Relaxed surfaces of Nb2VC2 (C2/m)

Miller indices refer to the conventional cell with roughly a = 9.8 Å, b = 4.5 Å, c = 6.1 Å, beta = 113.2°. A slab's termination, or an adsorbate's site, needn't be the most stable one. Unless it was free, the lattice is the bulk crystal's, which may come from another functional.

A (010) slab (16 C, 16 Nb and 8 V atoms), relaxed in r2SCAN:
40
Lattice="6.0325 0 0 -2.1437 8.972 0 0 0 21.5505" pbc="T T F"
C 0.171 1.509 7.276
C 3.487 4.438 7.315
C 0.402 4.534 7.315
C 3.718 7.463 7.276
Nb 4.558 0.177 7.504
Nb 1.839 2.97 7.518
V 5.017 3.151 7.512
V -1.128 5.821 7.512
Nb 2.05 6.002 7.518
Nb -0.67 8.795 7.504
C 4.492 0.026 9.643
V 3.01 1.344 9.643
C 1.822 2.972 9.648
C 2.067 6 9.648
V 0.879 7.627 9.643
C -0.603 8.946 9.643
Nb 0.088 1.568 9.676
Nb 3.487 4.34 9.669
Nb 0.401 4.632 9.669
Nb 3.801 7.404 9.676
Nb 4.489 0.146 11.882
C 0.123 1.514 11.902
Nb 1.857 2.918 11.874
V 4.967 3.141 11.907
C 0.403 4.512 11.907
C 3.485 4.46 11.907
V -1.078 5.83 11.907
Nb 2.032 6.054 11.874
C 3.766 7.458 11.902
Nb -0.601 8.826 11.882
V 2.96 1.335 14.038
Nb 0.105 1.516 14.033
Nb 3.418 4.309 14.046
Nb 0.47 4.663 14.046
Nb 3.783 7.456 14.033
V 0.929 7.637 14.038
C 4.49 0.048 14.235
C -0.601 8.924 14.235
C 1.773 2.977 14.274
C 2.115 5.995 14.274

A (010) slab with O added as an adsorbate (16 C, 16 Nb, 1 O and 8 V atoms), relaxed in r2SCAN with the first 20 atoms held:
41
Lattice="6.0325 0 0 -2.1437 8.972 0 0 0 21.5505" pbc="T T F"
C 0.171 1.509 6.026
C 3.718 7.463 6.026
C 3.487 4.438 6.065
C 0.402 4.534 6.065
Nb 4.558 0.177 6.254
Nb 1.839 2.97 6.268
V 5.017 3.151 6.262
V -1.128 5.821 6.262
Nb 2.05 6.002 6.268
Nb -0.67 8.795 6.254
C 4.492 0.026 8.393
V 3.01 1.344 8.393
Nb 0.088 1.568 8.426
C 1.822 2.972 8.398
Nb 3.487 4.34 8.419
Nb 0.401 4.632 8.419
C 2.067 6 8.398
Nb 3.801 7.404 8.426
V 0.879 7.627 8.393
C -0.603 8.946 8.393
Nb 4.488 0.129 10.62
C 0.123 1.519 10.644
Nb 1.862 2.943 10.633
Nb 2.025 6.029 10.633
C 3.765 7.453 10.644
Nb -0.6 8.843 10.62
V 4.967 3.148 10.688
C 0.398 4.51 10.682
C 3.49 4.462 10.682
V -1.08 5.824 10.687
V 2.957 1.324 12.742
V 0.931 7.649 12.742
Nb 0.127 1.496 12.755
Nb 3.76 7.476 12.755
Nb 3.453 4.34 12.903
Nb 0.433 4.632 12.903
C 4.493 0.06 12.959
C 1.79 2.975 12.991
C 2.096 5.997 12.991
C -0.605 8.911 12.959
O 4.959 4.488 14.132

A (010) slab with O added as an adsorbate (16 C, 16 Nb, 1 O and 8 V atoms), relaxed in r2SCAN with the first 20 atoms held:
41
Lattice="6.0325 0 0 -2.1437 8.972 0 0 0 21.5505" pbc="T T F"
C 0.171 1.509 6.026
C 3.718 7.463 6.026
C 3.487 4.438 6.065
C 0.402 4.534 6.065
Nb 4.558 0.177 6.254
Nb 1.839 2.97 6.268
V 5.017 3.151 6.262
V -1.128 5.821 6.262
Nb 2.05 6.002 6.268
Nb -0.67 8.795 6.254
C 4.492 0.026 8.393
V 3.01 1.344 8.393
Nb 0.088 1.568 8.426
C 1.822 2.972 8.398
Nb 3.487 4.34 8.419
Nb 0.401 4.632 8.419
C 2.067 6 8.398
Nb 3.801 7.404 8.426
V 0.879 7.627 8.393
C -0.603 8.946 8.393
Nb 4.507 0.132 10.63
Nb 1.861 2.935 10.635
V -1.094 5.825 10.62
Nb 2.025 6.05 10.619
Nb -0.587 8.831 10.635
C 0.137 1.514 10.653
V 4.969 3.144 10.698
C 0.402 4.518 10.67
C 3.481 4.467 10.659
C 3.779 7.461 10.666
V 3.005 1.386 12.812
Nb 0.16 1.493 12.769
Nb 3.426 4.404 12.836
Nb 0.415 4.705 12.841
Nb 3.873 7.362 12.808
V 1.001 7.715 12.755
C 2.046 6.022 12.94
C 4.56 0.055 12.983
C 1.773 3.005 13.026
C -0.547 8.931 12.973
O -1.196 5.428 13.863

A (20-1) slab (8 C, 8 Nb and 4 V atoms), relaxed in r2SCAN:
20
Lattice="4.5137 0 0 2.2568 6.0693 0 0 0 21.6536" pbc="T T F"
C 2.257 4.987 7.35
C 2.257 1.115 7.38
Nb 4.514 1.061 7.498
Nb 4.514 5.081 7.577
V 2.257 3.054 7.806
V 2.257 1.024 9.48
C 2.257 3.017 9.744
C 4.514 5.087 9.693
Nb 2.257 5.202 9.734
Nb 4.514 2.903 9.814
Nb 4.514 5.223 11.84
Nb 2.257 2.925 11.92
C 2.257 5.11 11.909
C 4.514 3.039 11.961
V 4.514 1.033 12.174
V 2.257 5.072 13.847
Nb 4.514 3.046 14.076
Nb 2.257 0.997 14.156
C 4.514 0.942 14.273
C 2.257 3.14 14.304

A (20-1) slab with O added as an adsorbate (16 C, 16 Nb, 1 O and 8 V atoms), relaxed in r2SCAN with the first 20 atoms held:
41
Lattice="2.2568 6.0693 0 -9.0274 0 0 0 0 21.6536" pbc="T T F"
C -6.771 1.115 6.13
C -2.257 1.115 6.13
C -6.771 4.987 6.1
C -2.257 4.987 6.1
Nb -4.514 1.061 6.248
Nb 0 1.061 6.248
Nb -4.514 5.081 6.327
Nb 0 5.081 6.327
V -6.771 3.054 6.556
V -2.257 3.054 6.556
V -6.771 1.024 8.23
V -2.257 1.024 8.23
C -4.514 5.087 8.443
C 0 5.087 8.443
C -6.771 3.017 8.494
C -2.257 3.017 8.494
Nb -6.771 5.202 8.484
Nb -2.257 5.202 8.484
Nb -4.514 2.903 8.564
Nb 0 2.903 8.564
Nb -4.513 5.228 10.544
Nb -0.001 5.248 10.581
Nb -2.25 2.921 10.656
Nb -6.775 2.967 10.659
C -4.512 3.04 10.709
C -0.001 3.066 10.717
C -6.758 5.13 10.695
C -2.273 5.099 10.687
V -4.519 1.02 10.907
V 0.01 1.053 10.92
V -6.555 5.117 12.641
V -2.471 5.073 12.626
Nb -4.508 2.998 12.804
Nb -0.008 3.106 12.821
Nb -2.242 0.993 12.887
Nb -6.779 1.078 12.89
C -4.489 0.922 13.007
C -0.012 1.014 12.988
C -2.241 3.1 13.032
C -6.799 3.19 13.067
O -4.511 5.084 13.183
